Relaxed point defects in BaIn2Sb4 (Pnma)

Each is one defect in a periodic cell, named by the atoms that it adds and removes. Nearby atoms may have rearranged, and its site needn't be the most stable one. Unless it was free, the lattice is the bulk crystal's, which may come from another functional.

One In vacancy (Ba12In23Sb48, charge +1), loosely relaxed in r2SCAN+rVV10:
83
Lattice="10.237 0 0 0 13.6101 0 0 0 19.6326" pbc="T T T"
Ba 2.515 1.112 0.884
Ba 2.495 5.657 0.891
Ba 2.492 10.186 0.867
Sb 6.141 1.105 1.421
Sb 6.16 5.602 1.436
Sb 6.149 10.213 1.441
Sb 0.002 3.371 1.952
Sb 10.165 7.94 1.96
Sb 0.011 12.454 1.988
In 8.676 1.104 2.683
In 8.695 5.621 2.712
Sb 4.846 3.361 2.822
Sb 4.843 7.897 2.825
In 8.658 10.219 2.767
Sb 4.853 12.427 2.822
Sb 3.04 5.699 4.413
Sb 3.022 10.186 4.396
In 1.26 3.456 4.527
In 1.247 7.932 4.513
In 1.186 12.422 4.628
Sb 2.959 1.139 4.74
In 6.318 3.232 5.313
In 6.279 8.166 5.337
In 6.334 12.605 5.314
Sb 8.222 1.11 5.431
Sb 7.974 5.617 5.435
Sb 8.112 10.295 5.525
Sb 9.807 3.816 6.853
Sb 9.878 7.987 6.929
In 3.583 10.177 7.135
In 3.594 5.622 7.154
Sb 0.157 12.563 7.315
Sb 2.925 1.024 7.61
Sb 5.051 3.273 7.856
Sb 5.119 7.923 7.932
Sb 4.974 12.58 7.853
Sb 1.008 5.791 8.37
Sb 1.062 10.107 8.392
Ba 7.76 1.142 8.864
Ba 7.526 5.668 8.991
Ba 7.668 10.24 8.978
Ba 2.547 3.394 10.585
Ba 2.473 12.467 10.641
Ba 2.562 7.933 10.749
Sb 9.197 3.389 11.196
Sb 9.164 7.935 11.216
Sb 9.162 12.504 11.237
Sb 5.06 1.117 11.689
Sb 5.084 5.647 11.741
Sb 5.075 10.224 11.726
In 6.628 3.364 12.454
In 6.62 7.945 12.472
In 6.61 12.491 12.486
Sb 0.265 1.153 12.617
Sb 0.243 5.668 12.611
Sb 0.223 10.205 12.617
Sb 2.093 3.393 14.182
Sb 2.065 7.929 14.236
Sb 2.079 12.461 14.212
In 3.843 1.11 14.307
In 3.837 5.664 14.328
In 3.833 10.194 14.322
In 8.961 1.115 15.127
In 8.949 5.658 15.104
In 8.953 10.183 15.114
Sb 7.202 3.383 15.193
Sb 7.186 7.925 15.212
Sb 7.202 12.46 15.218
Sb 5.341 1.138 16.822
Sb 5.343 5.671 16.825
Sb 5.348 10.207 16.823
In 1.512 3.405 16.92
In 1.507 7.932 16.971
In 1.52 12.469 16.951
Sb 10.227 1.132 17.712
Sb 10.199 5.659 17.698
Sb 10.204 10.202 17.704
Sb 4.03 3.403 18.218
Sb 4.05 7.929 18.234
Sb 4.051 12.473 18.23
Ba 7.666 3.379 18.733
Ba 7.684 12.469 18.75
Ba 7.661 7.927 18.765

One In vacancy (Ba12In23Sb48, charge +3), loosely relaxed in r2SCAN+rVV10:
83
Lattice="10.237 0 0 0 13.6101 0 0 0 19.6326" pbc="T T T"
Ba 2.516 1.13 0.805
Ba 2.474 5.65 0.831
Ba 2.481 10.203 0.841
Sb 6.135 1.123 1.394
Sb 6.165 5.631 1.433
Sb 6.15 10.214 1.436
Sb 0.009 3.355 1.974
Sb 10.181 7.939 1.957
Sb 0.019 12.501 1.971
In 8.651 1.116 2.692
In 8.714 5.617 2.669
In 8.705 10.247 2.669
Sb 4.832 3.39 2.768
Sb 4.827 12.461 2.751
Sb 4.902 7.911 2.878
Sb 3.016 5.691 4.393
Sb 3.036 10.181 4.396
In 1.251 7.946 4.503
In 1.235 3.453 4.552
In 1.236 12.418 4.562
Sb 2.933 1.131 4.751
In 6.283 3.289 5.24
In 6.215 12.679 5.25
Sb 8.142 1.14 5.43
Sb 8.033 5.576 5.408
Sb 7.977 10.372 5.399
In 6.264 7.96 5.464
Sb 9.773 3.756 6.879
Sb 9.774 12.1 6.898
Sb 9.963 7.92 6.978
In 3.508 5.664 7.137
In 3.513 10.217 7.139
Sb 3.153 1.16 7.607
Sb 5.048 3.333 7.838
Sb 5.022 12.568 7.845
Sb 5.032 7.942 8.003
Sb 0.961 5.751 8.411
Sb 0.977 10.098 8.398
Ba 7.737 1.129 8.915
Ba 7.554 5.694 9.103
Ba 7.558 10.179 9.107
Ba 2.563 3.413 10.683
Ba 2.536 12.467 10.708
Ba 2.542 7.937 10.814
Sb 9.228 3.385 11.208
Sb 9.217 12.503 11.212
Sb 9.188 7.944 11.254
Sb 5.098 1.131 11.68
Sb 5.09 10.216 11.749
Sb 5.098 5.662 11.756
In 6.655 3.382 12.462
In 6.639 7.944 12.502
In 6.647 12.493 12.467
Sb 0.291 1.151 12.635
Sb 0.26 5.669 12.64
Sb 0.255 10.239 12.644
Sb 2.109 3.388 14.212
Sb 2.106 12.463 14.228
In 3.872 1.117 14.306
In 3.851 5.665 14.348
Sb 2.076 7.926 14.274
In 3.845 10.186 14.345
In 8.974 1.119 15.129
In 8.966 5.656 15.126
In 8.971 10.194 15.129
Sb 7.216 3.384 15.195
Sb 7.22 7.928 15.227
Sb 7.215 12.466 15.198
Sb 5.37 1.145 16.812
Sb 5.366 5.684 16.837
Sb 5.379 10.215 16.824
In 1.539 3.401 16.946
In 1.533 7.938 17.012
In 1.545 12.476 16.965
Sb 0.002 1.133 17.712
Sb 10.226 5.657 17.713
Sb 10.228 10.215 17.717
Sb 4.075 3.41 18.217
Sb 4.086 12.472 18.225
Sb 4.09 7.946 18.261
Ba 7.696 3.384 18.716
Ba 7.701 7.932 18.739
Ba 7.703 12.48 18.724

One In vacancy (Ba12In23Sb48, charge -1), loosely relaxed in r2SCAN+rVV10:
83
Lattice="10.237 0 0 0 13.6101 0 0 0 19.6326" pbc="T T T"
Ba 2.52 5.679 0.922
Ba 2.519 10.191 0.912
Ba 2.558 1.138 1.034
Sb 6.15 1.116 1.423
Sb 6.113 5.609 1.446
Sb 6.112 10.255 1.449
Sb 10.229 3.401 1.911
Sb 10.181 7.93 1.942
Sb 0.007 12.464 1.912
In 8.694 1.118 2.661
In 8.658 5.642 2.732
In 8.665 10.22 2.719
Sb 4.894 3.394 2.869
Sb 4.78 7.936 2.873
Sb 4.888 12.447 2.888
Sb 3.016 5.696 4.448
Sb 3.02 10.179 4.445
In 1.279 3.395 4.493
In 1.222 7.94 4.535
In 1.275 12.491 4.513
Sb 3.036 1.137 4.978
In 6.385 7.962 5.32
Sb 8.191 1.136 5.396
In 6.332 3.334 5.421
Sb 8.065 5.657 5.447
Sb 8.124 10.239 5.441
In 6.356 12.531 5.437
Sb 10.11 3.284 7.037
Sb 9.924 7.905 6.989
Sb 10.105 12.531 7.056
In 3.63 5.618 7.202
In 3.657 10.243 7.192
Sb 1.879 1.164 7.654
Sb 4.984 3.259 7.897
Sb 5.13 7.926 7.91
Sb 5.051 12.557 7.951
Sb 1.034 5.68 8.387
Sb 1.054 10.18 8.36
Ba 7.606 1.137 8.848
Ba 7.576 5.605 8.893
Ba 7.624 10.247 8.896
Ba 2.577 12.503 10.535
Ba 2.59 3.402 10.57
Ba 2.562 7.948 10.645
Sb 9.203 3.381 11.181
Sb 9.159 7.943 11.182
Sb 9.198 12.52 11.185
Sb 5.088 1.135 11.741
Sb 5.099 5.666 11.744
Sb 5.087 10.228 11.74
In 6.655 3.392 12.453
In 6.637 7.954 12.472
In 6.651 12.492 12.454
Sb 0.277 1.152 12.601
Sb 0.242 5.693 12.574
Sb 0.245 10.231 12.572
Sb 2.1 3.399 14.182
Sb 2.091 7.931 14.197
Sb 2.095 12.467 14.183
In 3.849 1.127 14.324
In 3.851 5.663 14.323
In 3.847 10.203 14.322
In 8.977 1.126 15.118
In 8.97 5.668 15.082
In 8.975 10.195 15.082
Sb 7.214 3.398 15.199
Sb 7.203 7.934 15.22
Sb 7.215 12.469 15.198
Sb 5.348 1.145 16.833
Sb 5.348 5.676 16.837
Sb 5.352 10.218 16.831
In 1.526 3.414 16.922
In 1.518 7.945 16.934
In 1.528 12.482 16.924
Sb 0.001 1.139 17.709
Sb 10.209 5.676 17.683
Sb 10.213 10.21 17.686
Sb 4.034 3.397 18.243
Sb 4.048 7.946 18.226
Sb 4.038 12.495 18.239
Ba 7.669 3.388 18.736
Ba 7.673 12.485 18.73
Ba 7.669 7.939 18.77

One In vacancy (Ba12In23Sb48, charge -3), relaxed in r2SCAN+rVV10:
83
Lattice="10.237 0 0 0 13.6101 0 0 0 19.6326" pbc="T T T"
Ba 2.557 1.137 0.857
Ba 2.554 5.662 0.855
Ba 2.557 10.212 0.86
Sb 6.173 1.126 1.421
Sb 6.201 5.659 1.396
Sb 6.193 10.19 1.385
Sb 0.01 3.388 1.924
Sb 0.014 7.93 1.914
Sb 0.013 12.472 1.922
In 8.705 1.121 2.684
In 8.718 5.658 2.688
In 8.713 10.194 2.67
Sb 4.888 3.402 2.806
Sb 4.896 7.92 2.802
Sb 4.895 12.452 2.798
Sb 3.045 1.136 4.401
Sb 3.014 5.679 4.385
Sb 3.023 10.202 4.388
In 1.27 3.397 4.509
In 1.249 7.948 4.517
In 1.277 12.483 4.508
In 6.391 3.418 5.307
In 6.397 7.942 5.319
In 6.395 12.449 5.297
Sb 8.131 1.128 5.411
Sb 8.16 5.674 5.426
Sb 8.172 10.198 5.413
Sb 10.013 3.391 7.014
Sb 10.015 7.916 7.036
Sb 10.021 12.457 7.016
In 3.641 1.132 7.144
In 3.602 5.664 7.125
In 3.604 10.199 7.132
Sb 5.155 3.416 7.884
Sb 5.128 7.932 7.891
Sb 5.156 12.464 7.872
Sb 1.104 1.127 8.388
Sb 1.088 5.639 8.418
Sb 1.085 10.207 8.418
Ba 7.734 1.131 8.938
Ba 7.699 5.692 9.029
Ba 7.671 10.198 8.99
Ba 2.597 3.35 10.768
Ba 2.589 12.517 10.751
Ba 2.382 7.932 10.862
Sb 9.181 7.989 11.126
Sb 5.184 1.127 11.299
Sb 9.14 3.391 11.307
Sb 9.127 12.479 11.322
Sb 5.068 5.71 11.742
Sb 5.061 10.173 11.743
In 6.732 7.948 12.394
In 6.491 3.322 12.452
In 6.486 12.555 12.469
Sb 0.201 1.142 12.624
Sb 0.398 5.448 12.803
Sb 0.404 10.472 12.809
Sb 2.162 3.363 14.162
Sb 2.191 12.536 14.176
In 3.826 5.671 14.339
Sb 2.062 7.925 14.296
In 3.816 10.196 14.337
In 8.925 1.133 15.13
In 8.925 5.623 15.129
In 8.939 10.255 15.136
Sb 7.113 3.376 15.194
Sb 7.211 7.944 15.176
Sb 7.121 12.499 15.207
Sb 5.303 1.141 16.742
Sb 5.343 5.675 16.838
Sb 5.343 10.232 16.838
In 1.558 3.411 16.876
In 1.563 12.5 16.882
In 1.482 7.949 17.011
Sb 0.012 1.145 17.694
Sb 10.205 5.637 17.73
Sb 10.214 10.257 17.734
Sb 4.049 3.406 18.231
Sb 4.052 7.949 18.246
Sb 4.055 12.492 18.246
Ba 7.628 3.345 18.677
Ba 7.689 7.936 18.674
Ba 7.636 12.531 18.69

One In vacancy (Ba12In23Sb48, charge -2, atomic moments summing to 0.4 μB), relaxed in r2SCAN+rVV10:
83
Lattice="10.237 0 0 0 13.6101 0 0 0 19.6326" pbc="T T T"
Ba 2.552 5.675 0.944
Ba 2.546 10.202 0.94
Ba 2.551 1.132 1.093
Sb 6.159 1.116 1.415
Sb 6.137 5.63 1.426
Sb 6.129 10.235 1.425
Sb 0 3.408 1.921
Sb 10.21 7.928 1.946
Sb 0.008 12.457 1.919
In 8.703 1.12 2.659
In 8.665 5.648 2.721
In 8.665 10.208 2.704
Sb 4.84 7.936 2.822
Sb 4.862 3.337 2.875
Sb 4.85 12.515 2.888
Sb 3.031 5.681 4.449
Sb 3.036 10.199 4.446
In 1.316 3.365 4.507
In 1.26 7.943 4.532
In 1.308 12.522 4.519
Sb 3.119 1.135 4.889
In 6.379 7.962 5.308
Sb 8.185 1.138 5.391
In 6.321 3.33 5.416
Sb 8.062 5.661 5.433
Sb 8.102 10.246 5.422
In 6.331 12.544 5.426
Sb 10.105 3.271 7.049
Sb 9.923 7.899 6.97
Sb 10.105 12.532 7.061
In 3.638 5.602 7.203
In 3.664 10.258 7.193
Sb 1.774 1.149 7.761
Sb 5.005 3.258 7.913
Sb 5.124 7.928 7.904
Sb 5.069 12.56 7.964
Sb 1.035 5.68 8.379
Sb 1.056 10.179 8.357
Ba 7.656 1.13 8.836
Ba 7.574 5.606 8.873
Ba 7.63 10.238 8.875
Ba 2.558 12.517 10.529
Ba 2.56 3.384 10.556
Ba 2.557 7.945 10.634
Sb 9.184 3.396 11.184
Sb 9.148 7.941 11.18
Sb 9.178 12.502 11.193
Sb 5.089 1.139 11.742
Sb 5.084 5.663 11.737
Sb 5.075 10.228 11.735
In 6.646 3.4 12.462
In 6.623 7.952 12.469
In 6.637 12.489 12.462
Sb 0.259 1.154 12.585
Sb 0.234 5.697 12.58
Sb 0.237 10.225 12.574
Sb 2.092 3.394 14.182
Sb 2.089 7.929 14.197
Sb 2.089 12.468 14.18
In 3.847 1.126 14.322
In 3.846 5.659 14.323
In 3.842 10.205 14.322
In 8.977 1.126 15.112
In 8.965 5.676 15.091
In 8.971 10.192 15.088
Sb 7.214 3.4 15.206
Sb 7.192 7.938 15.22
Sb 7.213 12.466 15.207
Sb 5.347 1.144 16.834
Sb 5.338 5.67 16.842
Sb 5.344 10.231 16.835
In 1.522 3.413 16.924
In 1.518 7.946 16.936
In 1.525 12.485 16.924
Sb 10.23 1.139 17.707
Sb 10.213 5.677 17.688
Sb 10.214 10.21 17.687
Sb 4.028 3.39 18.247
Sb 4.04 7.949 18.229
Sb 4.031 12.504 18.247
Ba 7.672 3.399 18.75
Ba 7.679 12.475 18.748
Ba 7.669 7.94 18.776

One Sb vacancy (Ba12In24Sb47, charge +1), relaxed in r2SCAN+rVV10:
83
Lattice="10.237 0 0 0 13.6101 0 0 0 19.6326" pbc="T T T"
Ba 2.556 1.133 0.95
Ba 2.538 5.668 0.878
Ba 2.548 10.214 0.869
Sb 6.186 1.127 1.396
Sb 6.216 5.649 1.428
Sb 6.192 10.216 1.427
Sb 0.025 3.388 1.905
Sb 10.23 7.954 1.949
Sb 0.019 12.47 1.901
In 8.713 1.12 2.667
In 8.749 5.64 2.682
In 8.718 10.24 2.697
Sb 4.909 3.388 2.805
Sb 4.886 12.484 2.795
Sb 4.941 7.927 2.859
Sb 3.082 5.687 4.409
Sb 3.1 10.194 4.395
In 1.321 3.41 4.477
In 1.321 7.949 4.491
In 1.317 12.46 4.473
Sb 3.048 1.127 4.606
In 6.354 3.308 5.32
Sb 8.209 1.14 5.407
Sb 8.241 5.518 5.449
In 6.393 7.784 5.41
Sb 7.98 10.355 5.422
In 6.204 12.728 5.365
Sb 9.85 12.092 6.831
Sb 9.987 7.892 6.932
Sb 10.1 3.506 6.999
In 3.636 10.261 7.139
In 3.644 5.651 7.161
In 2.954 1.294 7.496
Sb 5.099 3.337 7.894
Sb 5.127 7.962 7.948
Sb 4.966 12.633 7.922
Sb 1.058 10.087 8.335
Sb 1.054 5.742 8.368
Ba 7.762 1.122 8.857
Ba 7.612 5.66 8.981
Ba 7.568 10.238 9.004
Ba 2.553 3.395 10.605
Ba 2.523 12.485 10.622
Ba 2.564 7.936 10.754
Sb 9.213 3.39 11.197
Sb 9.188 7.948 11.215
Sb 9.218 12.498 11.198
Sb 5.095 1.133 11.685
Sb 5.104 5.656 11.73
Sb 5.09 10.221 11.735
In 6.65 12.495 12.447
In 6.652 3.382 12.452
In 6.642 7.939 12.474
Sb 0.285 1.154 12.606
Sb 0.255 5.679 12.611
Sb 0.262 10.219 12.616
Sb 2.115 3.391 14.184
Sb 2.093 7.925 14.237
Sb 2.108 12.47 14.197
In 3.876 1.119 14.296
In 3.863 5.657 14.324
In 3.849 10.197 14.33
In 8.981 1.127 15.118
In 8.975 5.67 15.113
In 8.979 10.194 15.109
Sb 7.222 3.397 15.189
Sb 7.213 7.936 15.21
Sb 7.223 12.467 15.182
Sb 5.374 1.155 16.805
Sb 5.363 5.678 16.829
Sb 5.371 10.238 16.821
In 1.548 3.401 16.921
In 1.546 12.487 16.937
In 1.543 7.944 16.976
Sb 0.011 1.139 17.699
Sb 0.007 5.663 17.697
Sb 0.003 10.216 17.694
Sb 4.067 3.398 18.22
Sb 4.088 7.951 18.239
Sb 4.071 12.503 18.221
Ba 7.703 3.398 18.717
Ba 7.715 7.938 18.728
Ba 7.705 12.479 18.715

One Sb vacancy (Ba12In24Sb47, charge +3), relaxed in r2SCAN+rVV10:
83
Lattice="10.237 0 0 0 13.6101 0 0 0 19.6326" pbc="T T T"
Ba 2.551 1.122 0.786
Ba 2.516 5.647 0.82
Ba 2.517 10.223 0.833
Sb 6.162 1.126 1.411
Sb 6.171 5.625 1.435
Sb 6.172 10.231 1.44
Sb 0.01 3.354 1.924
Sb 0.008 7.934 1.921
Sb 0.005 12.498 1.922
In 8.744 5.628 2.6
In 8.74 10.224 2.618
In 8.674 1.119 2.717
Sb 4.835 3.372 2.786
Sb 4.934 7.925 2.844
Sb 4.842 12.485 2.775
Sb 2.785 1.146 4.439
Sb 3.05 5.704 4.372
Sb 3.063 10.188 4.373
In 1.214 3.53 4.511
In 1.279 7.953 4.486
In 1.219 12.364 4.505
In 6.312 3.352 5.278
In 6.284 12.571 5.293
Sb 8.094 5.621 5.355
In 6.259 7.945 5.449
Sb 8.064 10.299 5.365
Sb 8.126 1.141 5.453
In 4.013 1.131 6.865
Sb 9.782 3.774 6.852
Sb 9.807 12.094 6.865
Sb 10.014 7.931 6.982
In 3.538 5.679 7.111
In 3.559 10.19 7.106
Sb 5.096 3.446 7.964
Sb 5.061 7.934 8.004
Sb 5.084 12.436 7.975
Sb 1.005 5.743 8.394
Sb 1.031 10.119 8.38
Ba 7.725 1.131 8.947
Ba 7.615 5.718 9.078
Ba 7.623 10.16 9.08
Ba 2.589 3.441 10.739
Ba 2.549 7.932 10.805
Ba 2.572 12.418 10.764
Sb 9.252 3.39 11.201
Sb 9.243 12.499 11.207
Sb 9.216 7.945 11.271
Sb 5.107 1.129 11.688
Sb 5.128 5.67 11.75
Sb 5.122 10.198 11.741
In 6.675 3.382 12.451
In 6.668 7.939 12.517
In 6.669 12.487 12.454
Sb 0.306 1.15 12.63
Sb 0.282 5.675 12.649
Sb 0.276 10.226 12.652
Sb 2.119 3.391 14.229
Sb 2.114 12.472 14.241
In 3.886 1.121 14.31
In 3.869 5.663 14.342
Sb 2.097 7.929 14.27
In 3.859 10.196 14.336
In 8.986 1.126 15.124
In 8.982 5.658 15.132
In 8.986 10.202 15.136
Sb 7.228 3.391 15.186
Sb 7.24 7.932 15.239
Sb 7.228 12.469 15.188
Sb 5.388 1.152 16.806
Sb 5.383 5.691 16.832
Sb 5.392 10.225 16.815
In 1.549 3.407 16.961
In 1.547 7.945 17.005
In 1.552 12.479 16.974
Sb 0.009 1.137 17.708
Sb 0.002 5.668 17.717
Sb 0.003 10.215 17.721
Sb 4.094 3.411 18.212
Sb 4.106 7.953 18.25
Sb 4.102 12.477 18.21
Ba 7.708 3.391 18.714
Ba 7.71 12.488 18.711
Ba 7.709 7.94 18.751

One Sb vacancy (Ba12In24Sb47, charge -1), relaxed in r2SCAN+rVV10:
83
Lattice="10.237 0 0 0 13.6101 0 0 0 19.6326" pbc="T T T"
Ba 2.55 5.658 0.921
Ba 2.544 10.203 0.912
Ba 2.535 1.12 0.98
Sb 6.165 1.112 1.415
Sb 6.154 5.631 1.408
Sb 6.145 10.208 1.409
Sb 0.002 3.399 1.909
Sb 10.212 7.935 1.928
Sb 0.018 12.447 1.977
In 8.702 1.117 2.674
In 8.682 5.646 2.688
In 8.664 10.203 2.706
Sb 4.848 7.901 2.81
Sb 4.862 12.462 2.85
Sb 4.869 3.343 2.853
Sb 3.057 5.684 4.42
Sb 3.035 10.214 4.419
Sb 3.023 1.122 4.521
In 1.279 3.416 4.516
In 1.286 7.94 4.493
In 1.211 12.456 4.639
In 6.405 3.28 5.347
In 6.407 7.909 5.283
Sb 8.258 1.111 5.428
Sb 8.154 5.582 5.431
Sb 8.072 10.201 5.437
In 6.352 12.607 5.378
Sb 9.88 7.957 6.873
Sb 0.146 3.357 7.196
In 3.688 5.666 7.16
In 3.668 10.241 7.153
In 2.828 1.2 7.384
Sb 0.214 12.615 7.359
Sb 5.052 3.289 7.874
Sb 5.188 7.962 7.903
Sb 4.977 12.646 7.89
Sb 1.095 5.777 8.359
Sb 1.088 10.105 8.359
Ba 7.763 1.139 8.854
Ba 7.631 5.626 8.856
Ba 7.67 10.288 8.872
Ba 2.554 3.412 10.535
Ba 2.514 12.493 10.532
Ba 2.608 7.947 10.691
Sb 9.193 3.407 11.19
Sb 9.169 7.943 11.171
Sb 9.178 12.49 11.217
Sb 5.079 1.13 11.692
Sb 5.108 5.657 11.719
Sb 5.095 10.235 11.716
In 6.641 3.38 12.45
In 6.64 7.954 12.45
In 6.63 12.499 12.476
Sb 0.275 1.152 12.576
Sb 0.249 5.7 12.584
Sb 0.25 10.204 12.586
Sb 2.105 3.392 14.165
Sb 2.091 7.929 14.208
Sb 2.097 12.469 14.171
In 3.864 1.119 14.297
In 3.861 5.655 14.306
In 3.853 10.203 14.306
In 8.981 1.125 15.104
In 8.965 5.671 15.085
In 8.976 10.183 15.091
Sb 7.22 3.392 15.19
Sb 7.196 7.933 15.198
Sb 7.229 12.465 15.209
Sb 5.361 1.14 16.813
Sb 5.349 5.668 16.821
Sb 5.356 10.224 16.816
In 1.533 3.408 16.905
In 1.528 7.942 16.949
In 1.537 12.483 16.913
Sb 0.002 1.138 17.689
Sb 10.219 5.666 17.674
Sb 10.226 10.213 17.682
Sb 4.042 3.39 18.219
Sb 4.062 7.943 18.219
Sb 4.049 12.492 18.22
Ba 7.68 3.393 18.751
Ba 7.677 7.935 18.757
Ba 7.695 12.473 18.767

One Sb vacancy (Ba12In24Sb47, charge -3), relaxed in r2SCAN+rVV10:
83
Lattice="10.237 0 0 0 13.6101 0 0 0 19.6326" pbc="T T T"
Ba 2.517 1.141 0.825
Ba 2.576 5.688 0.818
Ba 2.559 10.196 0.833
Sb 6.199 1.124 1.407
Sb 6.19 5.648 1.401
Sb 6.192 10.211 1.403
Sb 0.018 3.409 1.945
Sb 0.01 7.932 1.929
Sb 0.019 12.465 1.947
In 8.72 1.128 2.694
In 8.707 5.664 2.691
In 8.71 10.198 2.691
Sb 4.88 3.378 2.805
Sb 4.894 7.923 2.8
Sb 4.888 12.473 2.805
Sb 3.004 1.139 4.391
Sb 3.027 5.673 4.39
Sb 3.03 10.213 4.398
In 1.251 3.418 4.534
In 1.271 7.945 4.513
In 1.254 12.47 4.536
In 6.387 3.396 5.314
In 6.385 7.94 5.319
In 6.389 12.481 5.316
Sb 8.151 1.132 5.44
Sb 8.145 5.667 5.431
Sb 8.147 10.207 5.434
Sb 10.002 3.388 7.049
Sb 9.995 7.925 7.011
Sb 9.998 12.448 7.05
In 3.593 1.128 7.126
In 3.598 5.664 7.135
In 3.593 10.201 7.142
Sb 5.129 3.391 7.894
Sb 5.126 7.938 7.901
Sb 5.127 12.482 7.896
Sb 1.084 1.117 8.427
Sb 1.074 5.672 8.413
Sb 1.07 10.178 8.42
Ba 7.663 5.659 8.997
Ba 7.662 10.238 9.011
Ba 7.706 1.133 9.069
Ba 2.488 3.408 10.772
Ba 2.524 7.93 10.806
Ba 2.503 12.45 10.789
Sb 9.193 3.411 11.183
Sb 9.116 7.951 11.216
Sb 9.203 12.496 11.203
Sb 5.073 5.625 11.747
Sb 5.075 1.126 11.758
Sb 5.058 10.236 11.764
In 6.704 3.377 12.483
Sb 0.123 5.655 12.535
In 6.561 7.933 12.481
In 6.698 12.483 12.49
Sb 0.153 10.252 12.552
Sb 1.972 3.363 14.227
Sb 2.129 7.937 14.248
Sb 1.934 12.525 14.222
In 3.751 1.13 14.318
In 3.78 5.577 14.342
In 3.756 10.29 14.363
In 9.478 1.126 14.719
In 8.95 5.652 15.096
In 8.949 10.21 15.096
Sb 7.274 3.342 15.23
Sb 7.197 7.932 15.2
Sb 7.287 12.532 15.233
Sb 5.444 5.561 16.74
Sb 5.356 1.138 16.789
Sb 5.446 10.33 16.752
In 1.5 3.377 16.991
In 1.595 7.953 16.983
In 1.495 12.502 16.991
Sb 10.227 5.698 17.699
Sb 10.21 10.181 17.699
Sb 10.234 1.131 17.839
Sb 4.077 3.39 18.206
Sb 4.099 7.971 18.249
Sb 4.069 12.503 18.208
Ba 7.725 3.372 18.671
Ba 7.614 7.935 18.672
Ba 7.716 12.493 18.678

One Sb vacancy (Ba12In24Sb47, charge -2, atomic moments summing to 0.5 μB), relaxed in r2SCAN+rVV10:
83
Lattice="10.237 0 0 0 13.6101 0 0 0 19.6326" pbc="T T T"
Ba 2.577 5.676 0.841
Ba 2.572 10.2 0.848
Ba 2.555 1.132 0.868
Sb 6.2 1.125 1.408
Sb 6.193 5.654 1.401
Sb 6.192 10.203 1.401
Sb 0.023 3.403 1.938
Sb 0.019 7.935 1.919
Sb 0.024 12.462 1.939
In 8.725 1.124 2.692
In 8.717 5.664 2.683
In 8.714 10.196 2.687
Sb 4.889 3.385 2.808
Sb 4.894 7.924 2.808
Sb 4.891 12.472 2.807
Sb 3.019 1.141 4.398
Sb 3.033 5.679 4.392
Sb 3.034 10.218 4.397
In 1.261 3.42 4.53
In 1.274 7.95 4.509
In 1.26 12.478 4.532
In 6.39 3.4 5.318
In 6.391 7.942 5.324
In 6.39 12.485 5.319
Sb 8.153 1.136 5.433
Sb 8.148 5.669 5.42
Sb 8.147 10.212 5.426
Sb 10.006 3.388 7.037
Sb 9.991 7.929 7.001
Sb 10 12.453 7.04
In 3.596 1.133 7.134
In 3.6 5.672 7.139
In 3.593 10.207 7.141
Sb 5.128 3.398 7.897
Sb 5.125 7.947 7.903
Sb 5.127 12.485 7.899
Sb 1.081 1.118 8.421
Sb 1.07 5.677 8.404
Sb 1.067 10.178 8.412
Ba 7.694 1.142 9.039
Ba 7.654 5.671 8.97
Ba 7.661 10.246 8.992
Ba 2.484 3.406 10.758
Ba 2.538 7.927 10.781
Ba 2.507 12.449 10.774
Sb 9.193 3.427 11.15
Sb 9.091 7.951 11.217
Sb 9.213 12.507 11.186
Sb 5.073 1.129 11.752
Sb 5.064 5.609 11.769
Sb 5.056 10.237 11.78
In 6.704 12.493 12.447
In 6.717 3.366 12.456
Sb 0.115 5.665 12.515
In 6.539 7.923 12.495
Sb 0.134 10.239 12.527
Sb 1.919 3.306 14.229
Sb 2.095 7.938 14.237
Sb 1.912 12.562 14.225
In 3.766 1.128 14.311
In 3.721 5.566 14.331
In 3.719 10.296 14.348
In 9.33 1.105 14.998
In 8.975 5.667 15.088
In 8.968 10.187 15.082
Sb 7.313 3.334 15.205
Sb 7.204 7.922 15.211
Sb 7.295 12.51 15.199
Sb 5.396 1.145 16.764
Sb 5.398 5.601 16.751
Sb 5.407 10.286 16.759
In 1.531 3.38 17.002
In 1.573 7.948 16.969
In 1.539 12.505 17
Sb 10.235 5.685 17.699
Sb 10.227 10.202 17.688
Sb 0.018 1.132 17.883
Sb 4.099 3.388 18.21
Sb 4.111 7.952 18.206
Sb 4.102 12.499 18.213
Ba 7.71 3.395 18.699
Ba 7.664 7.937 18.699
Ba 7.706 12.473 18.704
